Relaxed surfaces of Hg3TiS2F6 (P-3m1)

Miller indices refer to the conventional cell with roughly a = 7.6 Å, c = 5.0 Å. A slab's termination, or an adsorbate's site, needn't be the most stable one. Unless it was free, the lattice is the bulk crystal's, which may come from another functional.

A (01-11) slab (36 F, 18 Hg, 12 S and 6 Ti atoms), relaxed in r2SCAN+rVV10+U with the first 26 atoms held:
72
Lattice="8.7579 0 0 2.3229 13.5655 0 0 0 25.8177" pbc="T T F"
Hg 9.472 4.493 11.056
Hg 6.254 11.276 11.056
S 7.377 3.499 11.515
S 4.159 10.282 11.515
F 4.093 0.456 11.603
F 2.943 2.881 11.603
F 9.633 7.239 11.603
F 8.483 9.664 11.603
F 1.792 0.85 12.928
Ti 3.484 1.653 12.909
Hg 7.863 1.653 12.909
F 5.176 2.455 12.89
Hg 6.254 5.044 12.909
F 7.333 7.633 12.928
Hg 4.646 8.436 12.909
Ti 9.025 8.436 12.909
F 1.959 9.238 12.89
Hg 3.037 11.827 12.909
F 4.026 0.425 14.215
F 2.876 2.849 14.215
F 9.566 7.207 14.215
F 8.416 9.632 14.215
S 5.132 6.589 14.302
S 10.672 13.372 14.302
Hg 3.037 5.595 14.762
Hg 8.577 12.378 14.762
F 1.301 0.911 7.186
F 6.835 7.343 7.314
S 4.995 2.371 7.815
S 1.894 9.169 7.8
F 7.73 0.733 8.302
Hg 7.055 3.431 8.418
F 5.373 5.493 8.36
Ti 0.781 0.804 8.898
F 9.18 2.869 8.87
F 7.896 5.42 8.984
Ti 6.466 6.932 9.01
Hg 5.355 0.494 9.209
Hg 3.684 3.767 9.236
Hg 2.202 7.366 9.21
Hg 9.423 10.522 9.199
F 3.309 12.589 9.152
F 5.077 8.085 9.266
F 2.48 1.282 9.46
F 7.776 8.014 9.654
S 8.356 12.22 10.526
S 2.801 5.5 10.582
F 8.783 0.928 10.651
F 6.039 6.219 10.769
F 3.252 10.652 15.049
F 6.943 2.377 15.167
S 6.491 11.371 15.235
S 0.935 4.651 15.292
F 10.273 8.858 16.164
F 4.488 2.024 16.358
Hg 1.614 2.812 16.609
Hg 8.626 6.349 16.618
F 4.215 8.786 16.552
Hg 7.089 9.505 16.607
Hg 5.608 13.104 16.582
F 5.982 4.282 16.666
Ti 2.825 9.939 16.808
F 10.153 11.451 16.834
F 6.546 0.436 16.948
Ti 6.187 2.501 16.92
Hg 10.995 13.44 17.4
F 7.996 2.572 17.515
F 3.919 11.378 17.458
S 1.974 0.934 18.002
S 7.397 7.702 18.018
F 2.457 9.528 18.503
F 5.668 2.395 18.632

A (01-11) slab (18 F, 9 Hg, 6 S and 3 Ti atoms), relaxed in r2SCAN+rVV10+U with the first 12 atoms held:
36
Lattice="7.5072 0 0 3.7536 7.9128 0 0 0 25.3582" pbc="T T F"
Hg 3.754 2.571 11.056
S 3.754 0.252 11.515
F 6.165 3.893 11.603
F 8.849 3.893 11.603
F 7.507 1.984 12.928
Ti 7.507 3.856 12.909
F 7.507 5.729 12.89
Hg 5.63 7.813 12.909
Hg 9.384 7.813 12.909
F 6.165 3.82 14.215
F 8.849 3.82 14.215
S 3.754 7.461 14.302
F 1.536 1.044 7.752
F 5.972 1.044 7.752
S 7.507 5.772 8.011
F 3.754 6.821 8.054
Hg 3.754 0.32 8.578
Ti 7.507 0.648 8.811
F 7.507 2.372 9.394
Hg 5.67 5.3 9.422
Hg 9.345 5.3 9.422
F 1.272 0.015 10.069
F 6.236 0.015 10.069
S 3.754 4.924 10.756
Hg 3.754 5.192 14.942
F 6.231 6.717 15.145
F 8.783 6.717 15.145
S 3.754 2.891 15.344
F 7.507 4.598 16.44
Hg 1.789 2.271 16.543
Hg 5.718 2.271 16.543
Ti 7.507 6.452 16.621
F 3.754 0.46 16.808
S 7.507 1.29 17.658
F 6.091 6.37 17.731
F 8.924 6.37 17.731

A (0001) slab (18 F, 9 Hg, 6 S and 3 Ti atoms), relaxed in r2SCAN+rVV10+U with the first 12 atoms held:
36
Lattice="7.5072 0 0 -3.7536 6.5014 0 0 0 27.9721" pbc="T T F"
S 0 4.334 11.86
Hg 3.754 0 12.805
Hg -1.877 3.251 12.805
Hg 1.877 3.251 12.805
S 3.754 2.167 13.749
F 1.342 0.775 14.008
F 6.165 0.775 14.008
F 3.754 4.952 14.008
Ti 0 0 15.06
F 0 1.549 16.112
F -2.412 5.727 16.112
F 2.412 5.727 16.112
S 0 4.334 7.856
F 1.336 0.771 8.089
F 6.171 0.771 8.089
F 3.754 4.959 8.089
Hg -1.854 3.264 8.942
Hg 1.854 3.264 8.942
Hg 0 6.475 8.942
Ti 0 0 9.179
S 3.754 2.167 9.936
F 0 1.573 10.202
F -2.391 5.715 10.202
F 2.391 5.715 10.202
S 0 4.334 18.356
F 1.363 0.787 18.538
F 6.145 0.787 18.538
F 3.754 4.928 18.538
Hg -1.869 3.255 19.384
Hg 1.869 3.255 19.384
Hg 0 6.493 19.384
Ti 0 0 19.581
S 3.754 2.167 20.394
F 0 1.58 20.598
F -2.385 5.711 20.598
F 2.385 5.711 20.598
